Relaxed point defects in AgLaO2 (R-3m)

Each is one defect in a periodic cell, named by the atoms that it adds and removes. Nearby atoms may have rearranged, and its site needn't be the most stable one. Unless it was free, the lattice is the bulk crystal's, which may come from another functional.

La in place of one O atom (Ag12La13O23, charge +4, atomic moments summing to 0.5 μB), loosely relaxed in r2SCAN:
48
Lattice="-7.6404 2.2056 -6.1524 -1.9101 -7.7196 -6.1524 -9.5505 1.1028 6.1524" pbc="T T T"
La -9.507 -3.135 -8.967
O -7.702 -4.47 -8.181
O -15.269 -4.377 -8.101
O -11.378 -4.42 -8.147
O -9.355 -0.97 -7.956
La -7.613 -0.177 -6.36
Ag -7.671 -4.498 -6.112
Ag -15.225 -4.374 -6.054
Ag -11.424 -4.381 -6.082
Ag -13.389 -1.055 -6.084
Ag -3.69 -4.382 -6.001
Ag -10.624 -1.556 -6.042
O -9.193 -0.793 -4.518
O -6.06 -0.845 -4.528
O -7.63 -4.401 -4.06
O -17.217 -1.164 -4.129
O -11.485 -4.458 -4.024
O -15.186 -4.407 -3.999
O -3.726 -4.319 -3.96
O -13.434 -1.088 -4.036
O -11.5 2.217 -3.999
La -7.639 -2.152 -3.083
La -9.493 -5.49 -2.996
La -5.724 -5.481 -2.998
La -11.552 -2.254 -2.989
La -15.318 -2.208 -3.003
La -9.673 1.086 -2.952
La -5.597 1.076 -3.018
La -13.412 1.154 -2.989
La -13.347 -5.535 -2.93
La -3.732 -2.204 -2.869
O -9.566 -3.222 -2.064
O -7.617 0.132 -2.116
O -5.719 -3.192 -1.982
O -11.47 -0.019 -2.015
O -13.345 -3.293 -1.892
O -3.866 0.003 -1.949
O -15.576 0.089 -1.854
Ag -7.489 0.188 -0.069
Ag -9.639 -3.431 -0.026
Ag -14.365 -0.673 0.007
Ag -11.604 0.026 0.012
Ag -11.474 -5.715 0.086
Ag -3.89 0.014 0.11
O -11.558 0.051 2.042
O -7.543 0.088 1.982
La -9.505 -1.056 2.563
O -9.559 0.727 4.357

La in place of one O atom (Ag12La13O23, charge +2, atomic moments summing to 0.7 μB), loosely relaxed in r2SCAN:
48
Lattice="-7.6404 2.2056 -6.1524 -1.9101 -7.7196 -6.1524 -9.5505 1.1028 6.1524" pbc="T T T"
La -9.518 -3.138 -8.895
O -11.397 -4.465 -8.192
O -7.703 -4.485 -8.153
O -15.264 -4.385 -8.055
O -9.23 -0.878 -8.043
La -7.584 -0.041 -6.425
Ag -7.716 -4.538 -6.089
Ag -11.434 -4.305 -6.075
Ag -10.517 -1.599 -6.052
Ag -13.304 -1.084 -6.106
Ag -15.208 -4.388 -6.012
Ag -1.926 -6.904 -5.584
O -9.075 -0.693 -4.585
O -6.033 -0.834 -4.539
O -17.229 -1.181 -4.117
O -11.521 -4.529 -3.971
O -15.16 -4.417 -3.962
O -7.659 -4.439 -4.044
O -13.501 -1.071 -4.009
O -11.542 2.239 -3.997
O -3.721 -4.305 -3.926
La -7.661 -2.14 -3.152
La -11.592 -2.278 -3.072
La -5.633 1.086 -3.08
La -5.729 -5.47 -2.97
La -15.337 -2.203 -2.995
La -13.425 1.141 -2.976
La -9.634 1.11 -3.034
La -9.542 -5.524 -2.926
La -13.318 -5.581 -2.83
La -3.72 -2.219 -2.811
O -9.602 -3.202 -2.089
O -5.783 -3.155 -2.06
O -11.444 -0.036 -2.064
O -7.61 0.115 -2.117
O -13.345 -3.285 -1.883
O -3.904 0 -1.94
O -15.531 0.097 -1.875
Ag -7.44 0.203 -0.081
Ag -9.719 -3.468 -0.035
Ag -14.383 -0.673 0.017
Ag -11.629 0.02 -0.035
Ag -3.953 0.012 0.115
Ag -13.207 -3.252 0.172
O -11.617 0.063 2
O -7.498 0.103 1.963
La -9.525 -1.042 2.465
O -9.525 0.672 4.149

La in place of one Ag atom (Ag11La13O24, charge +2), loosely relaxed in r2SCAN:
48
Lattice="-7.6404 2.2056 -6.1524 -1.9101 -7.7196 -6.1524 -9.5505 1.1028 6.1524" pbc="T T T"
O -9.476 -5.625 -10.412
La -9.576 -3.291 -9.326
O -11.414 -4.363 -8.196
O -7.693 -4.308 -8.184
O -15.401 -4.362 -8.087
Ag -11.471 -4.392 -6.153
Ag -3.92 -4.245 -6.155
Ag -9.554 -1.079 -6.247
La -7.045 1.163 -6.151
Ag -15.308 -4.4 -6.059
Ag -7.609 -4.286 -6.147
O -9.535 -0.979 -4.219
O -5.734 -0.915 -4.168
O -11.524 -4.432 -4.11
O -7.611 -4.395 -4.116
O -3.88 -4.36 -4.11
O -13.434 -1.033 -4.11
O -15.336 -4.462 -4.025
O -11.493 2.242 -3.994
La -9.541 -5.464 -3.185
La -11.493 -2.168 -3.161
La -15.308 -2.18 -3.104
La -7.652 -2.153 -3.14
La -13.372 -5.487 -2.98
La -5.748 -5.47 -2.991
La -3.834 -2.172 -3.05
La -13.408 1.137 -3.013
La -9.6 1.12 -2.968
La -5.69 1.123 -2.719
O -9.567 -3.259 -2.161
O -1.845 -3.285 -2.129
O -13.393 -3.231 -2.047
O -5.766 -3.218 -2.045
O -11.494 -0.018 -2.036
O -7.678 -0.005 -2.019
O -15.444 0.099 -1.987
O -3.772 -0.015 -1.906
Ag -9.514 -3.316 -0.131
Ag -5.801 -3.194 -0.001
Ag -15.033 -0.42 -0.002
Ag -11.589 0.033 -0.005
Ag -7.622 -0.032 0
Ag -3.832 -0.035 0.129
O -9.562 -3.362 1.903
O -7.617 0.025 2.02
O -11.526 0.093 2.031
La -9.592 -1.131 2.715
O -9.496 0.982 4.265

La in place of one Ag atom (Ag11La13O24, charge +1, atomic moments summing to 0.7 μB), loosely relaxed in r2SCAN:
48
Lattice="-7.6404 2.2056 -6.1524 -1.9101 -7.7196 -6.1524 -9.5505 1.1028 6.1524" pbc="T T T"
O -9.449 -5.653 -10.393
La -9.554 -3.33 -9.407
O -11.39 -4.398 -8.195
O -7.715 -4.293 -8.149
O -15.367 -4.351 -8.016
Ag -9.633 -1.101 -6.325
La -6.939 0.869 -6.152
Ag -11.429 -4.436 -6.149
Ag -7.599 -4.308 -6.108
Ag -15.285 -4.354 -5.983
O -6.018 -0.609 -4.4
O -9.558 -0.999 -4.296
O -11.502 -4.47 -4.106
O -3.872 -4.457 -4.073
O -7.614 -4.422 -4.07
O -13.516 -1 -4.086
O -11.548 2.268 -3.993
O -15.317 -4.392 -3.945
La -11.51 -2.172 -3.21
La -3.815 -2.2 -3.157
La -7.664 -2.134 -3.221
La -9.561 -5.47 -3.077
La -9.589 1.128 -3.054
La -15.293 -2.2 -2.979
La -13.358 -5.528 -2.904
La -5.738 -5.462 -2.941
La -13.426 1.153 -2.93
La -5.742 1.128 -2.735
O -1.906 -3.28 -2.208
O -9.568 -3.197 -2.155
O -13.318 -3.294 -2.083
O -5.765 -3.139 -2.067
O -11.46 -0.03 -2.099
O -7.729 -0.038 -2.016
O -3.823 -0.089 -1.931
O -15.599 0.475 -1.77
Ag -9.454 -3.264 -0.115
Ag -13.415 -3.117 0
Ag -5.86 -3.1 0
Ag -14.608 -0.644 -0.028
Ag -11.718 -0.081 -0.043
Ag -7.597 -0.037 0.001
Ag -3.922 -0.069 0.117
O -9.472 -3.368 1.931
O -11.524 0.114 2.016
O -7.557 0.067 2.019
La -9.566 -1.078 2.709
O -9.492 0.942 4.239
